Relaxed structures: amorphous Ge13Se50Te37

A learned potential made each cell by melting and quenching, and DFT then relaxed it at 0 K.

A cell of the glass, with its volume free (Ge13Se50Te37), relaxed in r2SCAN+rVV10:
100
Lattice="14.8375 0 0 0 14.8375 0 0 0 14.8375" pbc="T T T"
Se 0.606 11.896 0.084
Se 3.296 6.05 0.273
Se 4.726 0.184 0.62
Te 6.584 6.953 0.795
Se 11.135 0.443 1
Se 8.174 2.05 1.121
Se 3.422 9.806 1.142
Te 2.779 3.616 1.41
Se 12.141 9.981 1.511
Te 13.618 0.435 1.583
Te 9.809 5.333 1.747
Te 0.054 7.41 1.805
Te 8.837 8.205 1.78
Te 2.536 0.578 1.911
Te 7.562 10.888 1.954
Ge 6.071 1.486 2.069
Ge 3.42 7.588 2.088
Se 12.247 5.678 2.492
Se 10.161 13.77 2.55
Se 5.033 3.597 2.697
Se 14.077 9.742 2.848
Te 4.686 11.063 2.983
Se 5.482 7.122 3.137
Te 8.333 4.079 3.736
Se 1.728 7.147 3.695
Se 6.754 0.026 3.85
Te 12.559 3.134 3.823
Te 2.056 12.66 3.783
Se 9.089 0.345 4.136
Se 8.701 11.496 4.188
Se 10.369 9.593 4.435
Se 13.42 12.195 4.422
Te 0.851 2.77 4.584
Te 3.635 1.467 4.805
Te 12.588 7.626 4.905
Se 12.313 0.749 5.2
Te 0.754 10.987 5.598
Ge 11.877 10.969 5.714
Te 7.046 9.271 5.783
Se 2.875 14.015 5.806
Te 6.931 5.389 5.854
Se 10.638 6.276 5.865
Te 11.363 3.883 6.226
Te 4.712 7.762 6.216
Te 5.669 11.664 6.212
Se 13.068 9.299 6.915
Te 3.378 10.129 6.942
Se 0.279 2.783 7.048
Ge 13.429 1.076 7.249
Te 7.166 2.18 7.17
Se 10.828 12.445 7.278
Te 4.454 2.42 7.402
Se 2.534 5.395 7.407
Te 1.119 7.608 7.406
Se 7.517 14.461 7.492
Se 14.584 13.953 7.909
Te 7.708 6.609 8.272
Se 4.082 13.464 8.815
Se 11.821 1.909 8.892
Te 12.79 12.339 8.865
Se 10.023 8.424 9.109
Se 12.84 5.769 9.311
Ge 6.294 14.048 9.471
Se 8.942 4.763 9.582
Se 4.902 5.75 9.764
Te 2.576 4.566 9.887
Se 0.74 7.979 9.868
Se 4.58 9.675 10.041
Ge 10.646 6.352 10.128
Se 11.999 9.379 10.114
Se 1.149 11.644 10.428
Se 7.261 12.074 10.402
Ge 2.314 9.579 10.709
Se 9.911 13.808 10.709
Te 1.276 0.65 10.8
Ge 2.812 13.321 10.801
Se 6.311 0.987 11.017
Te 13.604 4.038 10.964
Te 11.903 0.536 11.054
Ge 8.372 0.259 12.04
Te 5.942 6.383 11.983
Ge 4.916 8.8 12.247
Se 3.619 3.742 12.448
Ge 11.601 8.801 12.367
Se 10.616 6.641 12.505
Te 9.698 2.42 12.608
Ge 6.279 12.268 12.563
Se 3.939 12.858 12.835
Te 0.316 5.285 13.003
Se 2.623 8.861 12.953
Te 2.396 1.744 13.137
Se 13.851 8.832 13.175
Se 11.916 12.161 13.249
Se 10.285 10.442 13.508
Se 6.474 10.118 13.568
Te 7.382 3.372 13.917
Se 7.676 13.7 13.887
Se 0.076 3.1 14.116
Te 14.56 14.134 14.082
Ge 13.393 10.775 14.486

A cell of the glass, with its volume free (Ge13Se50Te37), relaxed in r2SCAN+rVV10:
100
Lattice="14.8312 0 0 0 14.8312 0 0 0 14.8312" pbc="T T T"
Ge 14.515 7.105 0.314
Se 13.563 4.937 0.495
Se 0.857 13.995 0.581
Te 12.785 1.487 0.683
Te 10.957 5.016 0.827
Te 2.156 6.354 0.75
Se 2.181 10.248 0.751
Se 4.939 0.954 0.962
Te 8.476 7.482 1.011
Te 5.702 7.48 1.098
Se 13.448 8.553 1.865
Te 5.464 11.79 1.982
Ge 0.309 10.26 2.213
Se 14.076 12.388 2.431
Se 5.512 5.368 2.53
Se 1.633 2.652 2.936
Ge 3.752 1.522 2.988
Se 9.558 12.396 3.102
Te 13.066 0.929 3.365
Te 7.196 13.34 3.422
Se 10.489 0.884 3.544
Te 9.335 9.877 3.542
Se 8.872 4.382 3.796
Te 11.711 4.802 3.774
Se 4.897 10.12 3.808
Se 3.593 14.137 3.921
Se 12.593 11.372 4.035
Se 14.417 5.271 4.183
Se 1.262 9.757 4.33
Se 2.543 6.252 4.5
Se 4.829 2.953 4.565
Ge 2.589 3.907 4.73
Te 5.313 6.547 4.802
Te 8.315 6.847 4.849
Ge 14.13 10.357 5.515
Se 4.109 11.519 5.595
Ge 10.105 0.442 5.818
Te 7.776 9.724 5.873
Se 7.82 1.118 5.959
Se 12.693 8.53 6.045
Te 8.205 3.618 6.165
Te 2.624 14.782 6.167
Ge 13.781 4.704 6.352
Se 11.435 4.987 6.445
Se 10.493 13.066 6.703
Se 14.538 2.466 6.777
Se 1.874 3.397 7.004
Se 11.494 1.653 7.343
Te 2.35 8.044 7.305
Te 4.621 9.729 7.312
Se 4.669 0.799 7.423
Se 0.162 11.555 7.376
Se 0.154 5.92 8.061
Se 9.063 9.544 8.062
Te 4.423 5.62 8.188
Te 13.252 7.809 8.383
Ge 11.097 14.438 8.552
Se 6.56 12.338 8.91
Te 13.092 11.303 9.071
Se 10.697 4.241 9.15
Ge 4.955 14.079 9.226
Se 5.929 3.803 9.352
Te 8.163 7.255 9.419
Se 5.442 7.586 9.365
Se 2.719 13.265 9.459
Se 9.165 0.377 9.727
Te 1.489 8.966 9.856
Se 12.906 13.689 9.895
Se 10.722 6.344 10.104
Te 0.463 2.145 10.209
Ge 8.145 13.19 10.479
Se 3.728 9.784 10.88
Se 9.658 11.392 10.874
Se 5.737 0.677 10.985
Te 6.953 5.135 11.282
Te 2.163 5.743 11.26
Se 13.697 3.721 11.404
Ge 2.826 11.939 11.413
Te 9.616 3.231 11.789
Te 12.15 1.822 12.184
Se 0.609 11.707 12.225
Te 3.53 3.598 12.389
Se 6.852 13.899 12.367
Te 0.821 0.577 12.51
Te 10.79 5.67 12.784
Te 8.407 7.873 13.032
Se 14.387 8.17 12.968
Se 12.043 8.569 12.968
Te 2.845 7.612 13.218
Te 6.452 9.919 13.172
Ge 9.969 11.939 13.185
Se 3.923 12.707 13.374
Se 10.219 14.229 13.805
Te 1.57 2.718 14.083
Ge 1.756 12.219 14.295
Se 7.885 11.671 14.366
Te 11.841 10.664 14.51
Se 12.549 13.973 14.487
Te 5.922 3.041 14.661
Te 8.74 2.954 14.683

A cell of the glass, with its volume free (Ge13Se50Te37), relaxed in r2SCAN+rVV10:
100
Lattice="14.7921 0 0 0 14.7921 0 0 0 14.7921" pbc="T T T"
Se 11.481 7.862 0.105
Se 6.33 1.941 0.281
Te 9.018 11.425 0.376
Se 7.014 14.543 0.737
Se 3.418 5.684 0.796
Se 14.688 14.411 0.943
Te 9.229 4.901 1.236
Te 6.412 5.304 1.179
Se 12.81 2.915 1.406
Te 2.402 10.147 1.63
Se 5.922 11.616 1.857
Te 12.312 13.664 1.926
Te 4.98 7.735 2.195
Te 10.949 1.265 2.277
Ge 12.446 8.08 2.283
Se 12.978 10.404 2.276
Se 3.726 12.162 2.583
Se 0.793 3.48 2.685
Se 14.613 7.328 2.849
Te 3.299 4.199 2.858
Se 9.479 13.519 2.896
Te 6.478 9.794 3.56
Se 10.612 7.903 3.788
Te 6.465 1.771 3.885
Ge 14.51 5.218 3.957
Se 12.345 4.333 4.284
Se 2.612 0.58 4.431
Te 2.933 6.729 4.517
Te 14.153 13.099 4.646
Te 4.975 14.404 4.671
Te 7.325 6.11 4.771
Te 12.826 10.646 4.845
Te 9.686 11.949 4.924
Ge 11.146 6.11 5.306
Te 2.22 9.769 5.389
Te 8.907 1.121 5.829
Se 1.001 5.586 5.932
Se 9.189 4.94 6.025
Te 7.104 11.881 6.052
Te 12.048 14.648 6.12
Se 13.978 1.55 6.156
Te 2.43 2.441 6.154
Se 6.843 8.032 6.32
Te 6.721 2.622 6.653
Se 0.248 9.178 6.938
Se 0.635 12.775 7.012
Se 12.446 6.884 7.156
Te 4.052 10.614 7.359
Te 9.552 9.587 7.521
Te 4.49 7.685 7.684
Ge 0.226 0.174 7.804
Se 10.377 0.98 8.028
Te 11.397 11.727 8.039
Se 2.274 1.252 8.412
Te 4.622 4.772 8.374
Se 10.686 7.581 8.553
Te 7.441 13.288 8.584
Te 1.187 7.576 8.696
Se 5.129 14.43 8.809
Se 7.83 2.618 9.435
Te 10.407 3.288 9.547
Te 6.44 10.561 9.537
Se 13.528 3.716 9.602
Se 13.542 14.666 9.651
Se 12.829 10.836 9.958
Se 5.175 8.101 10.081
Ge 6.412 4.429 10.195
Se 1.952 12.953 10.356
Se 1.589 9.273 10.604
Ge 4.234 13.457 10.828
Se 7.675 6.318 10.948
Ge 13.988 1.75 10.991
Se 13.093 7.444 11.17
Ge 14.077 5.28 11.317
Se 1.685 5.397 11.29
Se 9.654 12.855 11.379
Se 5.658 11.736 11.648
Ge 11.251 11.168 11.71
Se 7.989 0.836 11.806
Se 1.445 1.74 11.799
Se 10.113 9.045 11.827
Se 4.991 3.5 11.883
Te 9.859 5.293 11.912
Ge 1.868 7.576 12.263
Te 0.913 13.353 12.722
Se 12.475 1.355 12.765
Ge 5.952 1.52 12.76
Se 4.209 14.698 12.884
Te 4.248 7.886 13.321
Te 8.106 9.71 13.269
Se 14.696 11.057 13.3
Se 13.058 4.709 13.389
Ge 13.251 7.084 13.545
Se 12.449 11.626 13.727
Se 9.08 3.706 13.792
Te 3.375 10.454 13.849
Te 9.054 14.07 13.804
Se 1.194 2.681 13.952
Se 0.606 7.731 14.295
Ge 13.973 1.568 14.624

A cell of the glass, with its volume free (Ge13Se50Te37), relaxed in r2SCAN+rVV10:
100
Lattice="14.8805 0 0 0 14.8805 0 0 0 14.8805" pbc="T T T"
Se 4.378 5.79 -0.001
Te 0.292 7.146 0.04
Se 7.975 5.058 0.345
Se 11.264 13.946 0.463
Se 6.031 9.427 0.712
Se 12.766 10.346 0.989
Ge 8.895 3.028 1.207
Se 1.097 5.18 1.55
Se 3.318 14.021 1.481
Se 7.139 1.498 1.875
Te 2.71 9.654 2.113
Te 3.383 6.036 2.327
Te 0.116 8.707 2.289
Ge 14.695 14.875 2.271
Se 10.544 7.582 2.424
Se 10.018 14.484 2.398
Se 13.231 1.786 2.834
Te 5.441 3.139 2.83
Se 10.361 3.689 2.95
Se 2.06 0.509 2.959
Se 6.377 7.146 2.978
Te 8.546 10.842 3.574
Se 13.604 13.202 3.584
Te 2.113 11.799 3.744
Ge 11.925 0.005 3.82
Te 8.922 5.734 3.759
Se 6.368 12.08 3.795
Se 12.51 10.131 4.3
Te 1.406 3.701 4.477
Ge 11.533 7.975 4.503
Te 7.269 14.491 4.504
Te 5.412 8.422 4.874
Se 13.146 6.267 5.005
Te 6.799 4.017 5.168
Te 8.955 2.081 5.651
Te 1.534 6.134 5.734
Se 1.508 10.224 5.676
Se 11.097 0.158 6.006
Se 9.794 7.933 6.141
Ge 14.05 10.312 6.121
Se 3.164 0.514 6.238
Se 1.187 1.762 6.234
Te 9.066 10.483 6.304
Te 4.205 6.46 6.422
Te 8.213 13.472 6.914
Se 12.894 3.162 7.185
Te 11.976 5.527 7.209
Se 13.374 12.241 7.362
Se 4.715 1.635 7.669
Te 8.652 5.076 7.875
Se 13.933 8.685 7.861
Se 5.797 13.175 7.875
Se 5.608 10.938 8.439
Te 8.27 2.343 8.519
Te 2.76 3.296 8.601
Te 7.009 7.273 8.653
Ge 13.572 10.677 9.136
Te 11.979 14.799 9.185
Te 2.438 11.207 9.318
Ge 13.841 3.234 9.399
Se 3.025 8.724 9.417
Te 9.123 8.859 9.497
Se 14.556 1.027 9.808
Se 0.631 4.841 9.759
Te 4.557 4.953 9.801
Te 9.393 13.611 9.908
Se 11.639 10.644 10.506
Se 11.887 3.903 10.633
Te 3.623 0.175 10.684
Se 0.326 11.304 10.722
Se 5.757 11.108 10.903
Se 13.693 7.302 11.16
Se 6.15 14.778 11.173
Ge 4.414 9.137 11.29
Te 7.646 2.977 11.468
Se 8.953 5.19 11.567
Te 12.406 0.119 11.839
Se 5.261 3.751 11.962
Te 8.558 9.932 11.984
Te 1.759 3.242 12.131
Se 5.852 7.404 12.057
Ge 13.013 5.266 12.233
Ge 12.388 9.059 12.182
Se 10.101 13.851 12.323
Se 2.659 13.525 12.486
Se 3.012 9.318 13.236
Se 10.319 8.502 13.254
Se 14.6 4.05 13.517
Te 6.243 0.437 13.705
Ge 9.793 4.647 13.724
Te 14.132 10.325 13.711
Ge 4.815 7.966 14.112
Se 10.138 2.321 14.18
Te 5.168 11.49 14.209
Se 11.822 5.775 14.254
Ge 2.174 0.001 14.407
Se 2.754 2.281 14.365
Te 7.458 13.056 14.621
Se 14.76 14.336 14.83
Te 10.656 11.509 14.873

A cell of the glass, with its volume free (Ge13Se50Te37), relaxed in r2SCAN+rVV10:
100
Lattice="14.9018 0 0 0 14.9018 0 0 0 14.9018" pbc="T T T"
Se 3.224 7.654 0.148
Te 6.393 0.765 0.384
Se 10.61 5.534 0.43
Te 2.72 2.996 0.633
Te 9.273 12.873 0.571
Se 0.245 10.83 1.047
Se 8.843 0.413 1.173
Te 12.915 12.122 1.417
Te 11.938 3.633 1.548
Te 5.246 4.956 1.956
Se 7.504 9.947 2.2
Te 14.039 14.554 2.244
Te 5.968 11.972 2.353
Se 13.712 7.454 2.518
Se 7.485 6.227 2.691
Te 0.696 9.184 2.887
Te 1.433 2.295 2.967
Se 0.338 4.617 3.267
Se 4.157 8.149 3.333
Te 11.921 0.653 3.59
Te 7.154 2.804 3.643
Ge 6.534 8.246 3.554
Se 4.06 5.9 4.005
Se 10.404 8.234 4.079
Te 2.669 13.78 4.183
Se 5.18 1.353 4.481
Se 6.66 13.116 4.497
Se 9.219 1.891 4.903
Se 10.607 10.408 4.965
Se 14.678 11.551 5.225
Se 11.837 4.867 5.311
Se 0.861 5.266 5.451
Se 1.184 0.312 5.694
Ge 4.616 12.8 5.718
Te 3.596 2.891 5.77
Se 7.179 8.568 5.824
Se 3.674 10.646 5.787
Ge 11.476 7.118 5.91
Te 11.79 13.767 5.93
Se 13.62 8.164 6.004
Ge 12.759 10.354 6.056
Se 7.767 5.193 6.35
Ge 14.461 13.599 6.436
Ge 13.831 4.45 6.632
Ge 8.636 3.056 6.932
Ge 5.137 9.133 6.913
Se 13.903 2.193 7.158
Se 3.496 7.443 7.313
Se 9.92 14.802 7.44
Se 7.084 1.344 7.626
Se 5.076 13.594 7.916
Se 10.439 7.653 7.979
Te 7.048 11.984 8.111
Se 11.983 11.127 8.194
Ge 9.049 5.761 8.289
Te 3.843 2.101 8.438
Se 14.14 5.918 8.494
Se 10.171 3.678 8.628
Se 0.544 9.741 8.641
Se 0.001 13.711 8.746
Se 5.93 9.899 9.03
Te 1.026 2.249 9.165
Ge 14.084 11.554 9.267
Te 5.822 4.696 9.521
Te 3.434 7.471 9.891
Ge 9.876 14.651 9.895
Te 7.539 0.905 10.114
Se 7.682 6.432 10.111
Ge 2.101 9.755 10.44
Se 3.068 11.963 10.474
Te 14.063 4.447 10.576
Se 11.593 1.073 10.903
Se 9.635 12.571 11.089
Se 11.743 5.244 11.373
Te 10.173 8.904 11.376
Te 12.573 7.671 11.491
Se 13.596 11.764 11.6
Se 1.947 1.925 11.707
Te 5.671 3.536 12.045
Te 14.496 14.132 12.137
Te 4.417 0.296 12.236
Se 9.016 3.483 12.435
Se 3.154 3.898 12.39
Te 5.982 8.595 12.402
Se 0.927 9.432 12.494
Ge 3.175 12.891 12.653
Te 1.969 7.137 12.907
Te 10.216 1.194 13.082
Se 6.8 14.431 13.069
Te 6.507 11.2 13.168
Te 11.005 12.85 13.295
Se 1.187 13.39 13.92
Te 9.537 8.652 14.091
Te 13.262 2.595 14.264
Se 4.24 11.545 14.273
Te 0.493 4.318 14.451
Se 5.538 7.257 14.513
Te 8.364 4.549 14.643
Se 11.843 9.448 14.803
Te 13.445 7.428 14.895

A cell of the glass, with its volume free (Ge13Se50Te37), relaxed in r2SCAN+rVV10:
100
Lattice="14.8148 0 0 0 14.8148 0 0 0 14.8148" pbc="T T T"
Se 3.922 0.01 0.223
Te 5.628 10.975 0.175
Te 9.726 0.267 0.618
Se 12.863 2.222 0.559
Se 6.501 5.18 0.847
Te 1.313 10.706 1.042
Se 10.059 11.216 1.31
Te 7.036 0.591 1.636
Te 10.652 2.816 1.67
Ge 0.377 5.178 1.885
Se 0.61 14.104 1.886
Se 11.571 5.582 2.112
Ge 13.548 0.701 2.281
Se 2.179 6.724 2.265
Se 1.253 3.077 2.507
Te 8.286 7.658 2.53
Te 3.985 0.967 2.692
Se 11.97 13.752 2.707
Te 5.16 4.7 2.958
Se 0.301 9.381 3.117
Se 7.333 13.202 3.073
Te 6.449 9.747 3.408
Se 13.584 5.969 3.476
Te 9.96 9.743 3.461
Se 4.062 9.023 3.78
Te 7.673 4.138 4.13
Se 14.065 11.147 4.177
Te 4.089 13.476 4.229
Se 13.486 1.748 4.434
Ge 11.743 0.155 4.721
Se 9.544 1.082 4.725
Te 1.523 6.377 4.73
Te 2.26 3.723 5.11
Ge 8.485 13.82 5.071
Se 10.8 4.503 5.17
Se 8.588 7.914 5.521
Te 1.669 14.056 5.514
Te 10.181 11.902 5.731
Te 5.859 1.223 5.802
Se 0.756 11.743 5.921
Se 12.465 7.879 6.224
Ge 4.095 8.676 6.209
Ge 10.389 6.65 6.266
Se 6.995 3.469 6.489
Se 12.039 13.464 6.542
Se 5.14 6.529 6.675
Se 5.174 10.752 6.666
Se 7.07 14.095 6.969
Se 1.939 8.619 7.276
Ge 11.154 3.926 7.439
Te 3.165 5.161 7.625
Te 3.446 0.845 7.894
Se 13.5 3.843 7.929
Se 10.627 1.689 8.079
Se 9.911 5.7 8.4
Se 14.043 14.751 8.415
Te 13.506 7.874 8.624
Te 12.425 10.478 8.742
Te 1.911 10.685 8.799
Ge 12.807 1.867 9.048
Te 8.258 10.3 9.061
Te 5.48 10.817 9.173
Te 4.666 3.002 9.25
Te 1.41 14.747 9.785
Se 6.6 6.713 9.909
Te 6.885 1.121 10.194
Te 8.587 3.309 10.522
Se 10.533 13.721 10.459
Se 13.579 11.345 10.83
Te 0.306 5.713 10.944
Se 3.061 5.809 10.897
Te 8.249 8.413 11.019
Te 12.139 6.358 11.111
Te 2.248 9.528 11.308
Se 12.644 2.326 11.357
Se 6.877 5.009 11.491
Se 14.76 8.273 11.451
Te 2.421 2.083 11.682
Ge 11.635 12.167 11.923
Ge 11.352 0.453 12.083
Te 3.921 13.619 12.264
Se 6.378 0.402 12.543
Se 5.468 11.582 12.482
Se 9.83 10.735 12.573
Se 3.795 5.804 13.114
Se 1.515 12.648 13.141
Se 9.542 1.552 13.189
Se 11.061 5.165 13.182
Se 12.478 13.743 13.536
Se 0.655 1.682 13.553
Te 3.72 3.377 14.023
Te 6.533 2.936 14.178
Se 14.589 5.453 14.431
Te 2.24 8.591 14.439
Ge 10.412 9.501 14.57
Ge 1.566 14.549 14.581
Se 8.679 7.873 14.729
Se 12.616 8.65 14.706
Ge 12.358 6.272 14.762
Se 4.87 8.613 14.763
